Relaxed point defects in Ag2MgSiSe3S (Cm)

Each is one defect in a periodic cell, named by the atoms that it adds and removes. Nearby atoms may have rearranged, and its site needn't be the most stable one. Unless it was free, the lattice is the bulk crystal's, which may come from another functional.

One S vacancy (Ag12Mg6S5Se18Si6, charge +2), loosely relaxed in r2SCAN:
47
Lattice="3.9656 8.0941 -5.9898 4.0334 8.0941 5.9865 7.999 -8.0941 -0.0033" pbc="T T T"
S 7.744 4.015 -4.303
Si 6.025 4.096 -3.047
Mg 9.842 4.135 -3.04
Si 9.214 0.106 -2.457
Mg 7.438 8.084 -2.165
Se 5.925 -2.224 -1.838
Se 2.184 1.847 -1.815
Se 10.36 1.877 -1.776
Se 5.888 6.004 -1.795
Se 9.887 9.907 -1.812
Se 5.923 10.182 -1.806
Se 5.961 2.22 -1.722
Se 13.874 5.836 -1.666
Se 9.889 6.392 -1.743
Se 9.981 -1.797 -1.605
Ag 8.184 13.677 -0.555
Ag 8.121 -5.563 -0.511
Ag 8.179 1.615 -0.386
Ag 11.789 10.29 -0.051
Ag 7.862 -2.185 -0.009
Ag 11.806 5.975 0.013
Ag 4.146 -2.221 0.081
Ag 4.03 2.223 0.079
Ag 4.07 5.957 0.055
Ag 7.716 6.002 0.092
Ag 7.75 10.286 0.082
Ag 12.287 2.197 0.198
Se 4.382 0.007 1.433
Se 8.194 3.798 1.369
S 7.987 -0.08 1.541
S 7.742 8.13 1.457
Se 8.118 -4.194 1.64
Se 4.178 8.088 1.575
Se 12.102 8.157 1.61
Se 8.169 12.339 1.624
S 3.743 4.09 1.682
S 11.758 4.098 1.663
Si 6.24 0.033 2.733
Mg 5.984 4.034 2.783
Si 9.961 3.998 2.839
Si 6.068 8.096 2.826
Mg 9.781 8.122 2.829
Si 2.022 4.011 2.937
Mg 13.885 4.1 2.904
Mg 10.015 -0.038 2.959
Se 6.281 6.243 4.136
Se 9.908 2.205 4.275

One S vacancy (Ag12Mg6S5Se18Si6, charge -2), relaxed in r2SCAN:
47
Lattice="3.9656 8.0941 -5.9898 4.0334 8.0941 5.9865 7.999 -8.0941 -0.0033" pbc="T T T"
Ag 4.758 6.766 -5.318
S 7.743 4.072 -4.332
Mg 5.976 8.09 -3.298
Si 10.185 -0.015 -3.232
Mg 9.908 3.975 -3.067
Si 5.996 4.098 -3.079
Se 5.869 -2.209 -1.702
Se 9.833 -1.864 -1.706
Se 9.831 1.83 -1.704
Se 5.86 2.25 -1.729
Se 14.149 5.817 -1.715
Se 5.975 5.933 -1.706
Se 10.062 6.224 -1.745
Se 10.063 9.94 -1.74
Se 5.973 10.236 -1.716
Ag 3.69 2.03 -0.084
Ag 11.835 2.268 -0.095
Ag 3.836 5.836 -0.076
Ag 12.122 6.054 -0.061
Ag 3.713 -2.1 -0.046
Ag 7.876 1.862 0.036
Ag 8.035 6.221 -0.047
Ag 8.008 10.155 -0.021
Ag 12.104 10.214 -0.021
Ag 7.89 -2.072 0.072
Ag 0.767 1.326 0.68
Se 4.2 8.095 1.351
Se 8.183 -4.273 1.525
Se 4.367 -0.009 1.531
Se 8.186 4.055 1.523
Se 12.113 8.113 1.544
Se 8.225 12.355 1.47
S 3.74 3.952 1.615
S 11.738 4.116 1.615
S 7.813 8.159 1.565
S 7.939 -0.069 1.662
Mg 5.924 4.014 2.816
Mg 13.929 4.143 2.823
Si 6.017 8.115 2.751
Si 6.179 -0.017 2.897
Mg 10.096 -0.016 2.925
Si 2.023 4.002 2.924
Si 10.026 4.031 2.92
Mg 9.941 8.1 2.875
Se 5.869 6.269 4.08
Se 5.856 9.965 4.064
Se 10.176 2.229 4.298

One S vacancy (Ag12Mg6S5Se18Si6, charge +1, atomic moments summing to 0.6 μB), relaxed in r2SCAN:
47
Lattice="3.9656 8.0941 -5.9898 4.0334 8.0941 5.9865 7.999 -8.0941 -0.0033" pbc="T T T"
S 7.726 4.076 -4.338
Si 6.015 4.158 -3.064
Mg 9.803 4.063 -3.025
Si 8.886 0.038 -2.28
Mg 7.458 8.112 -2.21
Se 10.294 1.812 -1.906
Se 6.004 -2.21 -1.834
Se 2.182 1.849 -1.791
Se 5.991 2.289 -1.757
Se 5.889 6.054 -1.789
Se 9.878 6.352 -1.773
Se 9.901 9.873 -1.82
Se 10.072 -1.846 -1.727
Se 13.842 5.822 -1.653
Se 5.955 10.19 -1.744
Ag 8.158 13.718 -0.573
Ag 8.103 -5.535 -0.507
Ag 8.184 1.677 -0.276
Ag 8.074 -2.27 -0.055
Ag 4.183 -2.188 0.034
Ag 11.757 5.959 0.043
Ag 11.765 10.265 0.001
Ag 12.026 2.112 0.074
Ag 4.089 2.267 0.054
Ag 4.003 5.986 0.067
Ag 7.732 6.056 0.084
Ag 7.78 10.291 0.125
Se 4.437 0.03 1.4
Se 8.178 3.858 1.403
S 7.784 8.145 1.502
Se 12.134 8.123 1.528
S 8.032 -0.128 1.563
S 11.742 4.022 1.638
Se 4.197 8.093 1.606
Se 8.159 12.379 1.607
Se 8.123 -4.212 1.675
S 3.751 4.093 1.703
Si 6.279 -0.003 2.727
Mg 5.978 4.022 2.816
Si 9.97 4.015 2.846
Si 6.095 8.105 2.844
Mg 9.894 8.152 2.802
Mg 13.863 4.084 2.892
Mg 10.035 -0.036 2.999
Si 2.028 3.989 2.959
Se 6.285 6.245 4.153
Se 9.883 2.225 4.289

One S vacancy (Ag12Mg6S5Se18Si6, charge -1, atomic moments summing to 0.5 μB), loosely relaxed in r2SCAN:
47
Lattice="3.9656 8.0941 -5.9898 4.0334 8.0941 5.9865 7.999 -8.0941 -0.0033" pbc="T T T"
Ag 11.971 1.303 -4.594
Ag 3.978 6.783 -4.625
S 7.766 4.065 -4.411
Mg 6.201 8.079 -3.369
Si 10.046 -0.037 -3.322
Mg 9.925 4.03 -3.148
Si 6.046 4.084 -3.126
Se 5.935 -2.204 -1.778
Se 9.923 -1.837 -1.805
Se 9.923 1.79 -1.83
Se 6 2.26 -1.751
Se 6.037 5.949 -1.791
Se 10.001 6.25 -1.782
Se 10.037 9.94 -1.784
Se 5.988 10.219 -1.814
Se 1.779 1.817 -1.736
Se 14.179 5.795 -1.704
Ag 3.828 2.203 -0.2
Ag 12.086 5.963 -0.153
Ag 3.809 -2.149 -0.145
Ag 11.907 2.158 -0.104
Ag 3.943 5.901 -0.112
Ag 7.974 10.072 -0.072
Ag 12.112 10.233 -0.131
Ag 7.931 -1.944 -0.045
Ag 8.045 1.82 0.023
Ag 8.013 6.229 0.004
Se 4.462 0.026 1.344
Se 4.234 8.082 1.42
Se 12.094 8.093 1.436
Se 8.22 -4.176 1.463
Se 8.204 4.034 1.501
Se 8.211 12.266 1.481
S 3.795 4.003 1.587
S 11.783 4.074 1.565
S 7.794 8.17 1.616
S 7.986 -0.08 1.683
Si 6.178 -0.004 2.845
Si 2.071 4.026 2.882
Si 10.067 4.018 2.869
Mg 13.927 4.002 2.869
Mg 5.953 4.1 2.864
Si 6.032 8.115 2.87
Mg 9.94 8.122 2.858
Mg 10.132 -0.02 2.968
Se 5.83 6.299 4.233
Se 10.227 2.249 4.288

One Se vacancy (Ag12Mg6S6Se17Si6, charge +2), relaxed in r2SCAN:
47
Lattice="3.9656 8.0941 -5.9898 4.0334 8.0941 5.9865 7.999 -8.0941 -0.0033" pbc="T T T"
S 11.6 -0.01 -4.391
S 7.851 4.235 -4.25
Si 9.858 -0.01 -3.163
Mg 10.048 3.993 -3.114
Si 6.055 4.1 -3.068
Mg 4.947 8.138 -2.399
Se 10.028 -1.834 -1.783
Se 1.835 1.825 -1.797
Se 13.958 5.878 -1.786
Se 6.09 -2.238 -1.693
Se 10.028 1.791 -1.74
Se 6.056 2.261 -1.692
Se 6.052 5.94 -1.694
Se 9.921 6.26 -1.747
Se 10.027 9.938 -1.69
Se 6.139 10.278 -1.679
Ag 3.824 2.696 -0.452
Ag 3.883 -2.712 -0.435
Ag 7.859 -6.235 -0.031
Ag 8.132 -2.007 0.013
Ag 8.074 1.964 0.005
Ag 12.076 2.124 -0.035
Ag 4.054 5.699 0.018
Ag 11.976 5.989 -0.009
Ag 7.868 14.276 -0.003
Ag 7.96 6.258 0.067
Ag 8.055 9.975 0.112
Ag 12.097 10.484 0.056
Se 4.303 8.006 1.389
Se 8.268 -4.131 1.52
Se 8.27 4.087 1.509
Se 12.068 8.181 1.471
Se 8.285 12.168 1.528
S 7.898 -0.018 1.614
S 11.83 4.05 1.582
S 3.853 3.863 1.704
S 7.867 8.095 1.724
Mg 10.159 -0.03 2.806
Mg 13.993 4.038 2.819
Mg 6.056 4.073 2.838
Si 2.075 3.994 2.915
Si 10.116 4.053 2.868
Si 6.07 8.074 2.865
Mg 9.97 8.103 2.986
Si 6.684 -0.002 3.289
Se 9.995 2.179 4.178
Se 5.9 6.249 4.231

One Se vacancy (Ag12Mg6S6Se17Si6, charge -2), relaxed in r2SCAN:
47
Lattice="3.9656 8.0941 -5.9898 4.0334 8.0941 5.9865 7.999 -8.0941 -0.0033" pbc="T T T"
S 11.547 0.024 -4.463
S 7.752 4.263 -4.329
Mg 5.775 8.014 -3.394
Si 9.889 0.014 -3.129
Mg 9.95 4.168 -3.134
Si 6.027 4.045 -3.046
Se 10.052 6.417 -1.886
Se 2.165 1.8 -1.798
Se 9.969 1.898 -1.812
Se 5.944 10.169 -1.757
Se 5.822 -2.228 -1.668
Se 10.01 -1.82 -1.748
Se 5.846 2.245 -1.668
Se 14.141 5.779 -1.73
Se 5.92 5.917 -1.718
Se 10.255 10.036 -1.666
Ag 8.073 6.215 -0.162
Ag 8.095 10.048 -0.179
Ag 8.186 -6.161 -0.084
Ag 7.911 -1.824 -0.119
Ag 7.94 1.874 -0.113
Ag 11.996 6.003 -0.131
Ag 11.945 2.138 0.007
Ag 8.283 14.303 -0.037
Ag 4.051 5.655 0.11
Ag 12.158 10.4 0.143
Ag 3.142 -1.428 0.671
Ag 4.054 0.959 1.423
Se 8.28 4.064 1.439
Se 4.225 8.006 1.441
Se 8.255 -4.019 1.51
S 7.814 8.129 1.512
Se 12.049 8.12 1.526
Se 8.241 12.143 1.512
S 8.03 0.027 1.596
S 3.812 3.67 1.621
S 11.827 4.099 1.619
Si 6.097 0.246 2.667
Mg 6.023 3.99 2.813
Si 6.086 8.114 2.794
Mg 10.074 -0.043 2.905
Si 2.089 3.93 2.894
Mg 13.991 4.026 2.871
Si 10.073 4.097 2.888
Mg 9.853 8.106 2.946
Se 6.178 6.234 4.084
Se 10.115 2.226 4.23

One Se vacancy (Ag12Mg6S6Se17Si6, charge +1, atomic moments summing to 0.6 μB), loosely relaxed in r2SCAN:
47
Lattice="3.9656 8.0941 -5.9898 4.0334 8.0941 5.9865 7.999 -8.0941 -0.0033" pbc="T T T"
S 11.567 -0.026 -4.439
S 7.837 4.178 -4.247
Si 9.81 -0.012 -3.234
Mg 10.07 3.989 -3.116
Si 6.047 4.094 -3.054
Mg 5.93 0.025 -2.964
Si 11.151 8.024 -2.384
Mg 4.646 8.079 -2.253
Se 9.744 6.273 -1.991
Se 10.096 -1.798 -1.808
Se 10.073 1.759 -1.775
Se 1.831 1.853 -1.808
Se 13.954 5.808 -1.772
Se 9.969 9.893 -1.758
Se 6.117 -2.221 -1.658
Se 6.099 2.271 -1.651
Se 6.037 5.96 -1.708
Se 6.08 10.179 -1.709
Ag 3.899 -2.691 -0.401
Ag 3.839 2.678 -0.448
Ag 11.728 6.115 -0.23
Ag 11.882 10.524 -0.053
Ag 7.833 -6.231 -0.043
Ag 8.211 -1.955 0.022
Ag 8.056 6.306 0.026
Ag 8.059 9.919 0.048
Ag 7.868 14.212 0.005
Ag 8.166 1.969 0.052
Ag 12.133 2.231 0.061
Ag 4.203 5.649 0.132
Se 4.292 8.027 1.403
Se 12.008 8.201 1.444
Se 8.289 -4.134 1.495
Se 8.263 4.135 1.523
Se 8.278 12.107 1.534
S 7.968 -0.015 1.599
S 11.822 4.198 1.555
S 3.872 3.799 1.745
S 7.87 8.098 1.742
Mg 10.115 -0.051 2.811
Mg 13.984 4.071 2.801
Si 2.068 3.93 2.924
Mg 6.088 4.014 2.918
Si 10.118 4.092 2.868
Si 6.072 8.084 2.869
Se 9.991 2.213 4.164
Se 5.91 6.263 4.241

One Se vacancy (Ag12Mg6S6Se17Si6, charge -1, atomic moments summing to 0.5 μB), relaxed in r2SCAN:
47
Lattice="3.9656 8.0941 -5.9898 4.0334 8.0941 5.9865 7.999 -8.0941 -0.0033" pbc="T T T"
S 11.601 0.045 -4.468
S 7.745 4.266 -4.369
Mg 5.773 8.007 -3.318
Mg 9.952 4.124 -3.166
Si 9.928 0.017 -3.137
Si 6.016 4.042 -3.079
Se 10.025 6.356 -1.855
Se 10.015 -1.814 -1.756
Se 9.963 1.887 -1.802
Se 5.958 10.178 -1.78
Se 5.831 -2.231 -1.69
Se 2.191 1.816 -1.748
Se 5.842 2.247 -1.702
Se 14.136 5.792 -1.746
Se 5.94 5.913 -1.744
Se 10.19 9.982 -1.695
Ag 8.156 -6.136 -0.127
Ag 7.906 -1.841 -0.139
Ag 7.898 1.873 -0.119
Ag 12.027 5.995 -0.119
Ag 8.038 6.225 -0.12
Ag 8.064 10.025 -0.148
Ag 11.944 2.122 -0.001
Ag 8.283 14.315 -0.04
Ag 4.036 5.707 0.081
Ag 12.152 10.39 0.099
Ag 3.306 -1.42 0.665
Se 8.259 4.051 1.44
Se 8.264 -4.015 1.492
Ag 4.112 1.05 1.462
Se 4.227 8.011 1.481
S 7.807 8.125 1.543
Se 12.094 8.124 1.512
Se 8.227 12.154 1.491
S 7.913 0.011 1.59
S 3.838 3.714 1.612
S 11.825 4.086 1.613
Si 6.058 0.142 2.739
Si 6.087 8.135 2.838
Mg 10.016 -0.044 2.879
Si 2.094 3.947 2.878
Mg 6.037 4.017 2.85
Mg 13.986 4.028 2.878
Si 10.065 4.09 2.873
Mg 9.887 8.102 2.927
Se 10.088 2.214 4.212
Se 6.209 6.265 4.165

One Mg vacancy (Ag12Mg5S6Se18Si6, charge -2), relaxed in r2SCAN:
47
Lattice="3.9656 8.0941 -5.9898 4.0334 8.0941 5.9865 7.999 -8.0941 -0.0033" pbc="T T T"
S 11.764 0.002 -4.261
S 7.789 4.016 -4.32
Si 10.021 0.003 -3.133
Mg 9.956 4.054 -3.088
Si 6.032 4.061 -3.047
Se 5.982 5.972 -1.909
Se 5.993 10.228 -1.906
Se 5.964 -2.209 -1.719
Se 9.982 -1.834 -1.734
Se 2 1.836 -1.711
Se 9.989 1.835 -1.724
Se 5.954 2.184 -1.712
Se 14.045 5.919 -1.721
Se 10.026 6.267 -1.717
Se 10.02 9.946 -1.736
Ag 12.138 2.229 -0.104
Ag 4.128 5.896 -0.1
Ag 7.852 6.172 -0.116
Ag 7.866 10.005 -0.106
Ag 7.992 -1.865 -0.011
Ag 7.971 1.89 -0.029
Ag 12.026 5.934 -0.016
Ag 11.986 10.229 -0.007
Ag 7.992 -6.254 0.079
Ag 4.006 -2.064 0.095
Ag 4.007 2.073 0.102
Ag 7.985 14.338 0.088
Se 8.223 -4.006 1.533
Se 8.23 4.069 1.515
Se 4.237 8.112 1.493
Se 12.142 8.084 1.549
Se 8.235 12.085 1.515
S 3.813 4.101 1.646
S 7.787 8.083 1.619
Se 4.205 -0.001 1.664
S 7.882 0.021 1.672
S 11.822 4.036 1.661
Si 6.077 0.006 2.862
Mg 10.038 0.014 2.89
Si 2.073 4.04 2.939
Mg 5.97 4.054 2.881
Si 10.064 4.052 2.899
Mg 14.015 4.051 2.886
Si 6.055 8.098 2.895
Mg 9.922 8.093 2.891
Se 10.062 2.222 4.269
Se 6.036 6.265 4.272

One Si vacancy (Ag12Mg6S6Se18Si5, charge -4), relaxed in r2SCAN:
47
Lattice="3.9656 8.0941 -5.9898 4.0334 8.0941 5.9865 7.999 -8.0941 -0.0033" pbc="T T T"
S 11.798 -0.02 -4.388
S 7.793 4.108 -4.234
Si 10.016 -0.002 -3.19
Mg 6.008 8.085 -3.18
Si 6.055 4.087 -2.997
Mg 9.99 4.19 -2.979
Se 10.027 1.843 -1.851
Se 10.009 9.85 -1.851
Se 10.026 -1.839 -1.816
Se 2.01 1.851 -1.789
Se 10.054 6.347 -1.841
Se 5.998 -2.215 -1.697
Se 5.974 2.211 -1.689
Se 13.935 5.874 -1.698
Se 6.057 10.313 -1.703
Se 6.056 5.902 -1.622
Ag 8.097 1.762 -0.051
Ag 11.991 2.2 -0.092
Ag 7.999 14.272 -0.1
Ag 8.009 -6.17 -0.04
Ag 3.896 -1.952 0.031
Ag 8.08 -1.781 -0.017
Ag 11.608 5.666 -0.008
Ag 3.983 5.944 -0.008
Ag 8.397 6.048 0.029
Ag 8.326 10.101 0.007
Ag 11.53 10.512 0.011
Ag 3.894 1.939 0.086
Se 12.236 8.076 1.419
Se 8.241 -4.054 1.522
Se 4.223 8.134 1.512
Se 4.173 -0.022 1.631
S 7.967 0.005 1.591
Se 8.198 3.984 1.606
S 3.795 4.061 1.648
S 7.833 8.102 1.598
Se 8.235 12.214 1.601
S 11.796 3.953 1.757
Mg 9.915 0.009 2.832
Si 6.091 8.101 2.833
Si 2.065 4.051 2.915
Mg 13.989 4.051 2.87
Mg 10.017 8.093 2.852
Mg 5.935 3.914 3.007
Si 10.012 3.996 2.985
Se 6.032 6.253 4.162
Se 9.951 2.193 4.374

One Si vacancy (Ag12Mg6S6Se18Si5, charge -3, atomic moments summing to 0.7 μB), relaxed in r2SCAN:
47
Lattice="3.9656 8.0941 -5.9898 4.0334 8.0941 5.9865 7.999 -8.0941 -0.0033" pbc="T T T"
S 11.796 -0.004 -4.362
S 7.798 4.068 -4.283
Si 10.014 0.004 -3.164
Mg 6.016 8.101 -3.179
Si 6.071 4.086 -3.018
Mg 10.015 4.145 -3.031
Se 9.996 6.324 -1.877
Se 9.965 9.785 -1.931
Se 10.005 -1.825 -1.774
Se 10.014 1.843 -1.806
Se 2 1.852 -1.773
Se 6.007 -2.227 -1.712
Se 5.991 2.217 -1.696
Se 13.915 5.874 -1.679
Se 6.099 10.323 -1.691
Se 6.098 5.909 -1.645
Ag 7.972 -6.198 -0.059
Ag 12.018 2.168 -0.088
Ag 7.982 14.315 -0.097
Ag 3.955 -1.991 0.047
Ag 8.023 -1.761 0.036
Ag 8.054 1.692 -0.002
Ag 11.563 5.702 -0.03
Ag 4.024 5.946 -0.045
Ag 8.348 10.116 -0.007
Ag 11.444 10.452 -0.03
Ag 3.919 2.03 0.077
Ag 8.37 6.104 0.051
Se 12.236 8.075 1.429
Se 8.274 -4.057 1.507
Se 4.23 8.117 1.521
Se 4.165 0.011 1.578
Se 8.217 3.965 1.561
S 7.839 8.12 1.615
Se 8.24 12.227 1.598
S 7.916 -0.017 1.692
S 11.802 3.967 1.734
S 3.829 4.092 1.664
Mg 9.939 -0.003 2.847
Si 2.092 4.066 2.922
Mg 13.992 4.064 2.888
Si 6.092 8.1 2.853
Mg 10.023 8.095 2.864
Mg 5.983 3.931 2.993
Si 10.025 3.988 2.967
Se 6.048 6.257 4.198
Se 9.904 2.193 4.369

One interstitial Mg atom (Ag12Mg7S6Se18Si6, charge +2), loosely relaxed in r2SCAN:
49
Lattice="3.9656 8.0941 -5.9898 4.0334 8.0941 5.9865 7.999 -8.0941 -0.0033" pbc="T T T"
S 11.816 -0.015 -4.376
S 7.782 4.064 -4.289
Si 10.026 -0.001 -3.24
Mg 6.032 8.064 -3.17
Si 6.024 4.052 -3.064
Mg 9.948 4.165 -3.115
Se 5.977 -2.145 -1.785
Se 9.967 -1.818 -1.779
Se 9.989 1.814 -1.775
Se 10.002 9.96 -1.782
Se 6.019 10.244 -1.771
Se 2.011 1.791 -1.696
Se 5.969 2.186 -1.746
Se 5.994 5.905 -1.726
Se 10.03 6.315 -1.72
Se 14.004 5.789 -1.621
Ag 8.006 -6.213 -0.01
Ag 4.008 -2.217 -0.025
Ag 7.855 -1.995 0.016
Mg 9.99 -0.003 0.028
Ag 7.882 1.975 0.011
Ag 4.016 2.187 0.022
Ag 12.082 2.171 -0.021
Ag 11.965 5.874 0.028
Ag 4.039 5.952 0.007
Ag 7.985 6.204 -0.034
Ag 7.998 10.03 -0.035
Ag 11.895 10.331 0.004
Ag 8.056 14.275 -0.005
Se 12.218 8.111 1.429
Se 4.324 -0.021 1.453
Se 8.265 4.078 1.51
Se 8.234 12.141 1.54
Se 8.213 -4.08 1.554
Se 4.072 8.11 1.639
S 7.748 8.11 1.594
S 7.986 -0.003 1.682
S 11.84 4.016 1.685
S 3.795 4.064 1.651
Mg 5.997 4.049 2.819
Mg 9.956 8.122 2.795
Si 6.089 0.025 2.889
Si 2.064 4.032 2.92
Si 10.08 4.059 2.915
Si 6.103 8.07 2.937
Mg 6.015 12.022 2.865
Mg 9.972 0.002 3.276
Se 6.043 6.223 4.234
Se 10.007 2.309 4.372

One interstitial Mg atom (Ag12Mg7S6Se18Si6, charge +1, atomic moments summing to 0.5 μB), relaxed in r2SCAN:
49
Lattice="3.9656 8.0941 -5.9898 4.0334 8.0941 5.9865 7.999 -8.0941 -0.0033" pbc="T T T"
S 11.814 -0.003 -4.425
S 7.782 4.054 -4.284
Si 10.028 0.002 -3.286
Si 6.025 4.057 -3.055
Mg 9.958 4.165 -3.13
Mg 5.934 8.079 -3.103
Se 9.962 -1.826 -1.854
Se 6.025 -2.178 -1.757
Se 9.987 1.824 -1.838
Se 2.088 1.825 -1.683
Se 5.995 2.2 -1.722
Se 13.988 5.85 -1.672
Se 5.964 5.897 -1.694
Se 9.972 6.29 -1.702
Se 9.935 9.966 -1.74
Se 5.992 10.276 -1.727
Ag 8.025 -6.21 -0.087
Ag 8.056 14.279 -0.063
Ag 4.065 -2.203 0.007
Ag 7.904 -1.985 0.05
Mg 9.998 -0.007 0.001
Ag 7.924 1.975 0.026
Ag 12.037 2.119 0.012
Ag 3.983 5.947 0.025
Ag 11.955 5.856 -0.01
Ag 7.949 6.228 0
Ag 7.955 10.006 0.026
Ag 11.895 10.358 -0.04
Ag 4.053 2.17 0.068
Se 12.232 8.114 1.374
Se 8.23 -4.101 1.544
Se 4.171 -0.025 1.522
Se 8.25 4.082 1.533
Se 8.244 12.166 1.535
Se 4.18 8.088 1.641
S 7.807 0.006 1.681
S 11.828 4.017 1.669
S 3.809 4.062 1.685
S 7.923 8.104 1.662
Mg 6.012 12.019 2.845
Si 5.975 0.023 2.916
Si 2.065 4.044 2.931
Si 10.079 4.043 2.913
Mg 5.999 4.061 2.878
Si 6.205 8.079 2.939
Mg 10.076 8.114 2.853
Mg 9.94 -0.001 3.036
Se 10 2.248 4.315
Se 6.115 6.227 4.276

One interstitial Si atom (Ag12Mg6S6Se18Si7, charge +2), loosely relaxed in r2SCAN:
49
Lattice="3.9656 8.0941 -5.9898 4.0334 8.0941 5.9865 7.999 -8.0941 -0.0033" pbc="T T T"
S 7.811 4.069 -4.368
S 11.667 -0.022 -4.31
Mg 6.193 8.024 -3.162
Si 6.046 4.038 -3.143
Mg 9.95 4.085 -3.088
Si 10.044 0.013 -2.81
Se 14.019 5.758 -1.872
Se 6.06 -2.104 -1.75
Se 6.125 2.227 -1.756
Se 5.911 5.882 -1.808
Se 5.918 10.164 -1.791
Se 1.954 1.821 -1.692
Se 10.015 6.279 -1.698
Se 10.045 9.925 -1.702
Se 10.056 -1.875 -1.618
Se 10.038 1.899 -1.613
Ag 7.844 -6.121 -0.083
Ag 4.01 -2.173 -0.075
Ag 4.06 2.121 -0.146
Ag 12.11 6.016 -0.094
Ag 7.897 6.277 -0.127
Ag 7.95 9.923 -0.12
Ag 12.109 10.307 -0.058
Ag 8.008 -1.881 0.035
Si 14.083 8.063 -0.013
Ag 7.886 14.112 -0.029
Ag 8.024 1.94 0.111
Ag 12.059 2.211 0.108
Ag 4.078 5.858 0.117
Se 4.356 -0.007 1.447
Se 8.199 -4.083 1.492
Se 8.211 4.179 1.479
Se 4.178 8.085 1.513
Se 8.21 12.036 1.51
S 3.849 3.899 1.63
S 11.862 4.18 1.617
S 7.684 8.099 1.616
S 7.866 0.001 1.668
Se 12.293 8.149 1.655
Si 2.072 3.859 2.807
Si 10.066 4.232 2.795
Si 6.121 0.007 2.905
Mg 9.998 -0.01 2.878
Mg 6.002 4.039 2.905
Mg 13.995 4.023 2.905
Si 5.979 8.085 2.911
Mg 9.667 8.163 2.976
Se 10.02 2.325 4.093
Se 5.986 6.254 4.289

One interstitial Si atom (Ag12Mg6S6Se18Si7, charge +1, atomic moments summing to 0.6 μB), loosely relaxed in r2SCAN:
49
Lattice="3.9656 8.0941 -5.9898 4.0334 8.0941 5.9865 7.999 -8.0941 -0.0033" pbc="T T T"
S 7.817 4.084 -4.338
S 11.659 -0.098 -4.162
Mg 6.12 8.001 -3.197
Si 6.049 4.039 -3.116
Mg 9.962 4.037 -3.046
Si 10.04 0 -2.71
Se 14.021 5.666 -1.942
Se 6.028 -2.067 -1.818
Se 5.892 5.886 -1.792
Se 5.943 10.14 -1.84
Se 1.946 1.831 -1.713
Se 6.143 2.227 -1.737
Se 10.063 6.277 -1.689
Se 10.089 9.938 -1.719
Se 9.984 -1.904 -1.527
Se 10.048 1.895 -1.51
Ag 4.062 1.996 -0.176
Ag 7.906 6.416 -0.2
Ag 7.969 9.952 -0.171
Ag 7.841 -6.212 -0.137
Ag 4.012 -2.218 -0.119
Ag 12.172 6.148 -0.081
Ag 12.187 10.357 -0.076
Ag 7.864 14.053 -0.029
Ag 7.877 -1.968 0.091
Ag 12.148 2.233 0.115
Ag 4.06 5.876 0.143
Si 14.126 8.041 0.097
Ag 8.008 1.972 0.202
Se 8.165 4.285 1.393
Se 8.154 -4.196 1.462
Se 4.345 -0.067 1.471
S 3.854 3.834 1.548
Se 4.171 8.103 1.536
Se 8.211 12.018 1.543
S 11.857 4.252 1.552
S 7.702 8.148 1.618
S 7.877 -0.026 1.68
Se 12.307 8.247 1.762
Si 2.07 3.837 2.732
Si 10.036 4.264 2.708
Si 6.128 -0.001 2.908
Mg 5.987 4.045 2.855
Mg 13.958 4.064 2.903
Si 5.99 8.089 2.905
Mg 9.751 8.201 2.907
Mg 10.002 -0.011 2.978
Se 10.018 2.419 3.997
Se 5.965 6.251 4.278

S in place of one Ag atom (Ag11Mg6S7Se18Si6, charge +1), relaxed in r2SCAN:
48
Lattice="3.9656 8.0941 -5.9898 4.0334 8.0941 5.9865 7.999 -8.0941 -0.0033" pbc="T T T"
S 7.705 4.032 -4.412
S 11.825 0.034 -4.013
Si 5.976 4.049 -3.139
Si 9.825 0.019 -2.951
Mg 9.703 4.008 -3.02
Mg 6.211 8.12 -2.993
Se 5.97 -2.206 -1.802
Se 1.905 1.869 -1.847
Se 5.954 2.217 -1.779
Se 5.976 5.87 -1.755
Se 10.033 6.236 -1.778
Se 10.059 9.897 -1.791
Se 9.967 -1.885 -1.742
Se 14.048 5.922 -1.749
Se 9.917 1.845 -1.627
Se 6.038 10.303 -1.619
Ag 12.144 10.333 -0.197
Ag 3.956 -2.186 -0.089
Ag 3.876 2.124 -0.134
Ag 8.007 6.226 -0.101
Ag 7.89 -2.056 -0.019
Ag 11.967 2.143 0.026
Ag 3.995 5.849 -0.013
Ag 12.032 6.041 -0.047
Ag 8.119 10.003 0.013
Ag 7.861 1.869 0.075
Ag 8.082 14.496 0.087
S 8.251 -6.351 0.819
Se 4.287 -0.01 1.444
Se 4.237 8.043 1.431
Se 8.171 4.081 1.461
S 11.754 4.121 1.531
Se 12.226 8.193 1.483
Se 8.178 12.228 1.454
S 7.869 -0.129 1.594
S 3.804 3.964 1.644
S 7.817 8.075 1.59
Se 8.178 -4.213 1.708
Si 6.105 -0.032 2.834
Mg 10.043 0.069 2.83
Si 10.025 4.039 2.815
Mg 13.899 4.032 2.76
Si 6.058 8.13 2.827
Mg 9.95 8.106 2.839
Mg 5.993 4.052 2.875
Si 2.191 4.02 3.02
Se 10.209 2.26 4.179
Se 5.983 6.296 4.218
